Relaxed structures: Al0.1875Ga0.8125N/In0.1875Al0.125Ga0.6875N on Al0.1875Ga0.8125N(0001)

Each layer is strained to the substrate's lattice, and an alloy is one quasirandom cell.

Bulk In0.1875Al0.125Ga0.6875N, strained in its (0001) plane (2 Al, 11 Ga, 3 In and 16 N atoms), relaxed in r2SCAN+rVV10:
32
Lattice="6.334 0 0 -3.167 5.4854 0 0 0 10.6502" pbc="T T T"
N 4.748 0.901 0.647
N 1.6 1.027 0.589
N 0.116 3.623 0.574
N 3.075 3.616 0.777
Ga 0 1.844 1.279
Ga 3.181 1.824 1.365
In -1.544 4.582 1.393
Ga 1.573 4.577 1.399
N -0.134 1.867 3.238
N 3.279 1.892 3.323
N 1.606 4.59 3.391
N -1.618 4.453 3.487
Al 4.748 0.929 3.969
Ga 0.001 3.632 4.038
Al 3.156 3.638 4.026
In 1.56 0.956 4.072
N 4.76 0.922 5.884
N 3.157 3.639 5.946
N 0.003 3.629 5.99
N 1.569 0.916 6.167
Ga 1.576 4.586 6.598
Ga -0.034 1.822 6.705
Ga 3.195 1.815 6.655
Ga -1.581 4.544 6.66
N 1.496 4.639 8.531
N 3.193 1.726 8.579
N -1.496 4.609 8.603
N -0.017 1.825 8.658
Ga 1.599 0.922 9.27
Ga 4.742 0.899 9.321
Ga 0.023 3.666 9.278
In 3.141 3.656 9.341

A superlattice of the two layers (10 Al, 33 Ga, 5 In and 48 N atoms), relaxed in r2SCAN:
96
Lattice="6.334 0 0 -3.167 5.4854 0 0 0 31.4147" pbc="T T T"
N 4.751 0.949 0.595
N 3.152 3.587 0.586
N 0.007 3.59 0.663
N 1.581 0.941 0.852
Al -0.022 1.813 1.31
Al 3.185 1.824 1.299
Ga -1.598 4.526 1.292
Ga 1.592 4.562 1.258
N -0.02 1.823 3.186
N 3.181 1.868 3.192
N -1.624 4.53 3.242
N 1.619 4.546 3.22
Ga 1.583 0.912 3.816
Al 3.163 3.643 3.85
Ga 4.745 0.907 3.856
Ga -0.001 3.647 3.851
N 3.16 3.651 5.742
N 1.581 0.912 5.774
N 4.747 0.909 5.798
N -0.001 3.653 5.798
Ga 0.001 1.823 6.434
Ga 3.16 1.829 6.426
Ga -1.593 4.568 6.422
Ga 1.587 4.564 6.436
N 0 1.827 8.382
N 3.163 1.83 8.374
N -1.588 4.575 8.378
N 1.583 4.573 8.388
Ga 1.583 0.917 9.037
Ga 4.747 0.92 9.03
Ga -0.005 3.657 9.027
Ga 3.168 3.655 9.029
N 1.584 0.957 10.999
N 4.747 0.961 10.988
N -0.004 3.625 10.979
N 3.169 3.621 10.974
Al -0.003 1.83 11.585
Al 3.168 1.833 11.592
Ga -1.587 4.577 11.616
Ga 1.585 4.581 11.59
N -0.005 1.832 13.471
N 3.173 1.872 13.484
N 1.619 4.568 13.529
N -1.617 4.562 13.577
Ga 0.021 3.655 14.148
Al 3.149 3.65 14.14
Ga 1.587 0.948 14.154
Ga 4.748 0.924 14.159
N 3.066 3.611 16.01
N 4.747 0.914 16.122
N 1.587 1.033 16.099
N 0.102 3.619 16.078
Ga -0.01 1.848 16.769
Ga 3.178 1.859 16.776
In -1.595 4.561 16.805
Ga 1.597 4.567 16.797
N -0.128 1.873 18.711
N 3.288 1.919 18.742
N 1.625 4.593 18.807
N -1.621 4.457 18.907
Al 4.749 0.935 19.394
In 1.581 0.959 19.49
Ga 0.008 3.647 19.458
Al 3.162 3.649 19.47
N 4.755 0.924 21.314
N 0.004 3.64 21.417
N 3.16 3.646 21.388
N 1.573 0.92 21.592
Ga 1.576 4.591 22.031
Ga -0.032 1.828 22.12
Ga 3.195 1.818 22.086
Ga -1.577 4.552 22.092
N 3.195 1.729 24.015
N -1.492 4.611 24.04
N 1.498 4.641 23.968
N -0.015 1.828 24.083
Ga 1.599 0.926 24.699
Ga 4.747 0.902 24.748
Ga 0.025 3.665 24.71
In 3.144 3.659 24.771
N 4.753 0.901 26.729
N 1.601 1.028 26.673
N 0.119 3.62 26.663
N 3.079 3.616 26.863
Ga 0.002 1.841 27.368
Ga 3.185 1.821 27.439
In -1.539 4.583 27.474
Ga 1.577 4.579 27.48
N -0.131 1.859 29.334
N 3.287 1.884 29.399
N 1.609 4.591 29.48
N -1.613 4.451 29.572
Al 4.749 0.926 30.07
Ga 0.007 3.63 30.121
Al 3.159 3.629 30.093
In 1.572 0.953 30.155

A superlattice of the two layers (8 Al, 36 Ga, 4 In and 48 N atoms), relaxed in r2SCAN:
96
Lattice="6.334 0 0 -3.167 5.4854 0 0 0 31.4147" pbc="T T T"
N -0.017 1.819 0.631
N 3.18 1.862 0.638
N -1.623 4.524 0.633
N 1.621 4.542 0.608
Ga 1.584 0.898 1.235
Ga 4.746 0.895 1.273
Al 3.163 3.646 1.259
Ga 0.001 3.651 1.26
N 1.58 0.905 3.193
N 4.746 0.903 3.216
N -0.001 3.652 3.21
N 3.159 3.651 3.155
Ga 0 1.82 3.849
Ga 3.16 1.826 3.84
Ga -1.594 4.563 3.842
Ga 1.586 4.561 3.857
N -0.003 1.823 5.8
N 3.162 1.825 5.791
N -1.589 4.57 5.799
N 1.582 4.569 5.809
Ga 3.165 3.649 6.45
Ga -0.005 3.652 6.448
Ga 1.581 0.913 6.455
Ga 4.745 0.916 6.455
N 1.582 0.952 8.419
N 4.744 0.954 8.42
N -0.006 3.617 8.401
N 3.165 3.614 8.395
Al -0.003 1.825 9.013
Al 3.162 1.828 9.022
Ga -1.59 4.571 9.03
Ga 1.582 4.57 9.02
N -0.002 1.829 10.903
N 3.16 1.871 10.918
N -1.622 4.555 10.981
N 1.615 4.553 10.965
Ga 1.582 0.924 11.591
Ga 4.743 0.919 11.569
Ga 0.001 3.656 11.582
Al 3.159 3.653 11.574
N 4.742 0.911 13.514
N 0.006 3.666 13.527
N 3.152 3.66 13.463
N 1.582 0.922 13.554
Ga -0.022 1.84 14.162
Ga 3.18 1.852 14.172
Ga -1.598 4.553 14.154
Ga 1.59 4.573 14.188
N -0.132 1.866 16.089
N 3.284 1.909 16.12
N -1.629 4.448 16.091
N 1.619 4.595 16.174
In 1.576 0.92 16.808
Al 4.745 0.933 16.761
Ga -0.014 3.656 16.773
Al 3.172 3.655 16.783
N 4.756 0.93 18.668
N -0.007 3.655 18.738
N 3.173 3.662 18.707
N 1.573 0.924 18.915
Ga -0.03 1.839 19.448
Ga 3.193 1.83 19.413
Ga -1.576 4.563 19.439
Ga 1.577 4.594 19.357
N 3.193 1.737 21.345
N 1.498 4.644 21.298
N -0.012 1.835 21.414
N -1.491 4.619 21.382
Ga 1.601 0.935 22.039
Ga 0.028 3.67 22.046
Ga 4.747 0.909 22.079
In 3.144 3.665 22.108
N 1.602 1.033 24.014
N 0.12 3.623 24
N 4.754 0.906 24.067
N 3.079 3.619 24.2
Ga 0.003 1.846 24.711
Ga 3.186 1.826 24.783
In -1.54 4.586 24.811
Ga 1.577 4.582 24.817
N -0.127 1.863 26.681
N 3.288 1.887 26.747
N 1.611 4.59 26.815
N -1.611 4.451 26.909
Al 4.751 0.923 27.403
Al 3.161 3.635 27.437
In 1.574 0.951 27.503
Ga 0.008 3.635 27.466
N 4.753 0.905 29.334
N 0.008 3.632 29.428
N 3.155 3.629 29.35
N 1.584 0.9 29.607
Ga -0.027 1.816 30.109
Ga 3.194 1.827 30.099
Ga -1.597 4.523 30.088
Ga 1.594 4.562 30.051
